Relaxed structures: GaSb/In0.8125Al0.1875As on In0.125Al0.875Sb(001)

Each layer is strained to the substrate's lattice, and an alloy is one quasirandom cell.

A superlattice of the two layers (Al5As24Ga24In19Sb24), relaxed in r2SCAN:
96
Lattice="8.7823 0 0 0 8.7823 0 0 0 35.3692" pbc="T T T"
Ga 8.758 8.761 0.719
Ga 4.417 4.415 0.766
Ga 8.757 4.413 0.759
Ga 4.415 8.761 0.768
Sb 2.194 4.413 2.233
Sb 2.185 8.76 2.221
Sb 6.589 4.393 2.287
Sb 6.598 8.781 2.273
Ga 2.192 2.194 3.714
Ga 6.59 2.193 3.771
Ga 2.192 6.588 3.756
Ga 6.59 6.589 3.775
Sb 0.013 2.195 5.257
Sb 4.378 2.192 5.251
Sb 0.005 6.587 5.272
Sb 4.386 6.589 5.266
Ga 0.006 0.003 6.768
Ga 4.386 0.003 6.767
Ga 0.005 4.388 6.768
Ga 4.386 4.388 6.766
Sb 2.196 0 8.277
Sb 6.587 0.002 8.268
Sb 2.194 4.391 8.279
Sb 6.589 4.389 8.271
Ga 2.193 2.193 9.78
Ga 6.589 2.193 9.777
Ga 2.194 6.589 9.784
Ga 6.589 6.589 9.781
Sb 0 2.186 11.289
Sb 4.391 2.195 11.275
Sb 0.002 6.595 11.297
Sb 4.389 6.587 11.284
Ga 0.003 0.005 12.825
Ga 4.388 0.005 12.783
Ga 0.004 4.386 12.783
Ga 4.388 4.386 12.784
Sb 2.218 0.013 14.321
Sb 6.565 0.005 14.305
Sb 2.195 4.378 14.293
Sb 6.588 4.387 14.276
Ga 2.216 2.207 15.85
Ga 6.567 2.209 15.804
Ga 2.217 6.575 15.792
Ga 6.568 6.575 15.786
Sb 8.781 6.605 17.239
Sb 8.76 2.177 17.294
Sb 4.395 6.497 17.313
Sb 4.416 2.284 17.367
In 8.752 4.416 18.948
Al 4.413 4.417 18.977
In 4.416 8.757 18.955
In 8.75 8.756 19.018
As 2.29 4.396 20.29
As 6.487 4.501 20.395
As 2.217 8.781 20.425
As 6.555 8.674 20.527
In 2.24 2.237 21.836
In 6.546 2.232 21.845
In 2.236 6.549 21.842
Al 6.546 6.55 21.852
As 0.003 2.202 23.249
As 8.682 6.572 23.166
As 4.492 6.48 23.29
As 4.391 2.297 23.376
Al 4.409 4.407 24.701
In 8.766 4.408 24.693
In 4.407 8.76 24.71
In 8.763 8.758 24.7
As 2.3 4.402 26.049
As 6.482 4.389 26.078
As 6.577 0.002 26.205
As 2.204 8.776 26.174
In 2.241 2.24 27.619
In 6.547 2.239 27.627
In 2.24 6.546 27.609
In 6.543 6.544 27.617
As 0.002 6.566 29.021
As 8.776 2.214 29.055
As 4.404 2.3 29.192
As 4.39 6.483 29.161
Al 4.407 4.41 30.548
In 8.762 4.409 30.536
In 8.76 8.763 30.5
In 4.41 8.766 30.55
As 2.296 4.392 31.878
As 2.182 0.003 31.961
As 6.484 4.494 31.965
As 6.598 8.682 32.048
In 2.214 2.221 33.395
In 6.57 2.218 33.39
In 2.212 6.565 33.39
Al 6.569 6.568 33.384
As 4.494 6.589 34.801
As 8.68 6.564 34.764
As 4.396 2.195 34.898
As 8.779 2.216 34.858
